Relaxed structures: La2RhBi4

One point defect at a time was put into La2RhBi4: Bi vacancy (site 1 of 3); Bi vacancy (site 3 of 3); La interstitial. The perfect cell has 28 atoms. Its lattice was held, and the atoms relaxed.

La2RhBi4 (P-4m2), relaxed in r2SCAN:
{"group": "P-4m2", "cell": {"a": 4.651, "c": 9.925}, "sites": [["Bi", "1c", 0.5, 0.5, 0.5], ["Bi", "1d", 0, 0, 0.5], ["Bi", "2g", 0, 0.5, 0.8663], ["La", "2g", 0, 0.5, 0.2294], ["Rh", "1a", 0, 0, 0]]}

La2RhBi4 (P-4m2), relaxed in PBEsol:
{"group": "P-4m2", "cell": {"a": 4.622, "c": 9.56}, "sites": [["Bi", "1c", 0.5, 0.5, 0.5], ["Bi", "1d", 0, 0, 0.5], ["Bi", "2g", 0, 0.5, 0.8542], ["La", "2g", 0, 0.5, 0.2241], ["Rh", "1a", 0, 0, 0]]}

La2RhBi4 (P-4m2), relaxed in r2SCAN+D3(BJ):
{"group": "P-4m2", "cell": {"a": 4.626, "c": 9.817}, "sites": [["Bi", "1c", 0.5, 0.5, 0.5], ["Bi", "1d", 0, 0, 0.5], ["Bi", "2g", 0, 0.5, 0.8635], ["La", "2g", 0, 0.5, 0.2292], ["Rh", "1a", 0, 0, 0]]}

A neutral Bi vacancy (site 1 of 3) in La2RhBi4 (P-4m2), 28-atom cell, relaxed in r2SCAN:
{"group": "I-4m2", "cell": {"a": 9.302, "c": 19.85}, "sites": [["Bi", "2d", 0, 0.5, 0.75], ["Bi", "4e", 0, 0, 0.2454], ["Bi", "8h", 0.2488, 0.2512, 0.25], ["Bi", "8i", 0, 0.2479, 0.5647], ["Bi", "8i", 0, 0.2702, 0.0693], ["La", "8i", 0, 0.2389, 0.3818], ["La", "8i", 0, 0.2518, 0.8866], ["Rh", "8g", 0.2457, 0.2457, 0]]}

A neutral Bi vacancy (site 1 of 3) in La2RhBi4 (P-4m2), 28-atom cell, relaxed in PBEsol:
{"group": "I-4m2", "cell": {"a": 9.245, "c": 19.12}, "sites": [["Bi", "2d", 0, 0.5, 0.75], ["Bi", "4e", 0, 0, 0.2455], ["Bi", "8h", 0.2497, 0.2503, 0.25], ["Bi", "8i", 0, 0.249, 0.571], ["Bi", "8i", 0, 0.2679, 0.0755], ["La", "8i", 0, 0.2417, 0.3848], ["La", "8i", 0, 0.25, 0.8905], ["Rh", "8g", 0.2467, 0.2467, 0]]}

A neutral Bi vacancy (site 3 of 3) in La2RhBi4 (P-4m2), 28-atom cell, relaxed in r2SCAN:
27
Lattice="0 9.3015 0 -9.3015 0 0 4.6508 4.6508 9.9249" pbc="T T T"
Rh -4.651 0.247 0.086
Rh -4.651 4.403 0.086
Bi -6.987 4.815 1.289
Bi -2.314 4.815 1.289
Bi -6.987 9.137 1.289
Bi -2.314 9.137 1.289
La -4.651 2.325 2.103
La 0 2.325 2.212
La 0 6.976 2.348
La -4.651 6.976 2.395
Bi -2.303 2.325 4.951
Bi 2.303 2.325 4.951
Bi -4.651 4.648 4.995
Bi 0 4.612 5.013
Bi -2.331 6.976 5.025
Bi 2.331 6.976 5.025
Bi -4.651 9.304 4.995
Bi 0 9.341 5.013
La -2.337 4.646 7.701
La 2.337 4.646 7.701
La -2.337 9.306 7.701
La 2.337 9.306 7.701
Bi 0 6.976 8.388
Bi -4.651 6.976 8.539
Bi -4.651 11.627 8.575
Rh -4.651 4.666 9.903
Rh -4.651 9.286 9.903

A neutral Bi vacancy (site 3 of 3) in La2RhBi4 (P-4m2), 28-atom cell, relaxed in PBEsol:
27
Lattice="0 9.2446 0 -9.2446 0 0 4.6223 4.6223 9.5599" pbc="T T T"
Rh -4.622 0.205 0.028
Rh -4.622 4.417 0.028
Bi -6.948 4.735 1.37
Bi -2.296 4.735 1.37
Bi -6.948 9.132 1.37
Bi -2.296 9.132 1.37
La -4.622 2.311 2.017
La 0 2.311 2.074
La -4.622 6.933 2.203
La 0 6.933 2.197
Bi -2.295 2.311 4.751
Bi 2.295 2.311 4.751
Bi -4.622 4.629 4.817
Bi 0 4.585 4.796
Bi -4.622 9.238 4.817
Bi 0 9.282 4.796
Bi -2.31 6.933 4.86
Bi 2.31 6.933 4.86
La -2.278 4.551 7.475
La 2.278 4.551 7.475
La -2.278 9.316 7.475
La 2.278 9.316 7.475
Bi 0 6.933 7.984
Bi -4.622 6.933 8.093
Bi -4.622 11.556 8.178
Rh -4.622 4.667 9.519
Rh -4.622 9.2 9.519

A neutral La interstitial in La2RhBi4 (P-4m2), 28-atom cell, relaxed in r2SCAN:
29
Lattice="0 9.3015 0 -9.3015 0 0 4.6508 4.6508 9.9249" pbc="T T T"
Bi -2.265 2.325 0
Bi -7.097 4.511 1.195
Bi -7.097 9.442 1.195
Bi -2.5 5.224 1.343
Bi -2.5 8.729 1.343
La -5.081 6.976 2.241
La -4.827 2.325 2.283
La 0.165 6.976 2.292
La 0.038 2.325 2.36
Bi -2.429 2.325 4.781
Bi 2.301 2.325 4.927
Bi -4.717 4.652 4.872
Bi -4.717 9.301 4.872
Bi -0.074 4.688 5.039
Bi -2.355 6.976 4.978
Bi -0.074 9.265 5.039
Bi 2.221 6.976 5.11
La -2.484 4.255 7.598
La 2.414 4.491 7.575
La 2.414 9.461 7.575
La -2.484 9.698 7.598
La -0.416 6.976 8.29
Bi -4.086 6.976 8.415
Bi 0.071 11.627 8.401
Bi -4.759 11.627 8.761
Rh -0.089 4.8 9.731
Rh -0.089 9.152 9.731
Rh 4.328 4.843 9.907
Rh 4.328 9.109 9.907

A neutral La interstitial in La2RhBi4 (P-4m2), 28-atom cell, relaxed in PBEsol:
29
Lattice="0 9.2446 0 -9.2446 0 0 4.6223 4.6223 9.5599" pbc="T T T"
Bi -7.043 4.46 1.196
Bi -7.043 9.407 1.196
Bi -2.457 5.142 1.429
Bi -2.457 8.725 1.429
La -5.049 6.933 2.077
La -4.802 2.311 2.169
La 0.205 6.933 2.172
La 0.014 2.311 2.254
Bi -2.421 2.311 4.6
Bi 2.258 2.311 4.747
Bi -4.695 4.64 4.693
Bi -2.392 6.933 4.745
Bi -4.695 9.227 4.693
Bi -0.085 4.642 4.836
Bi -0.085 9.225 4.836
Bi 2.211 6.933 4.919
La 2.377 4.466 7.314
La 2.377 9.401 7.314
La -2.46 4.21 7.369
La -2.46 9.657 7.369
La -0.405 6.933 7.817
Bi -4.051 6.933 8.053
Bi 0.085 11.556 8.093
Bi -4.774 11.556 8.403
Rh -0.038 4.799 9.39
Rh -0.038 9.068 9.39
Rh 4.314 4.822 9.545
Bi 2.317 6.933 9.531
Rh 4.314 9.045 9.545

A neutral La interstitial in La2RhBi4 (P-4m2), 28-atom cell, relaxed in r2SCAN+D3(BJ):
29
Lattice="0 9.2522 0 -9.2522 0 0 4.6261 4.6261 9.8166" pbc="T T T"
Bi -7.05 4.48 1.187
Bi -7.05 9.398 1.187
Bi -2.474 5.18 1.38
Bi -2.474 8.699 1.38
La -5.051 6.939 2.206
La -4.801 2.313 2.258
La 0.029 2.313 2.329
La 0.182 6.939 2.265
Bi -2.414 2.313 4.725
Bi -4.692 4.633 4.821
Bi -4.692 9.245 4.821
Bi 2.276 2.313 4.873
Bi -2.359 6.939 4.907
Bi -0.075 4.656 4.976
Bi -0.075 9.223 4.976
Bi 2.212 6.939 5.058
La -2.468 4.227 7.522
La 2.395 4.469 7.492
La 2.395 9.41 7.492
La -2.468 9.651 7.522
La -0.427 6.939 8.131
Bi -4.077 6.939 8.289
Bi 0.072 11.565 8.323
Bi -4.745 11.565 8.666
Rh -0.063 4.786 9.628
Rh -0.063 9.093 9.628
Rh 4.307 4.825 9.804
Bi 2.338 6.939 9.802
Rh 4.307 9.054 9.804
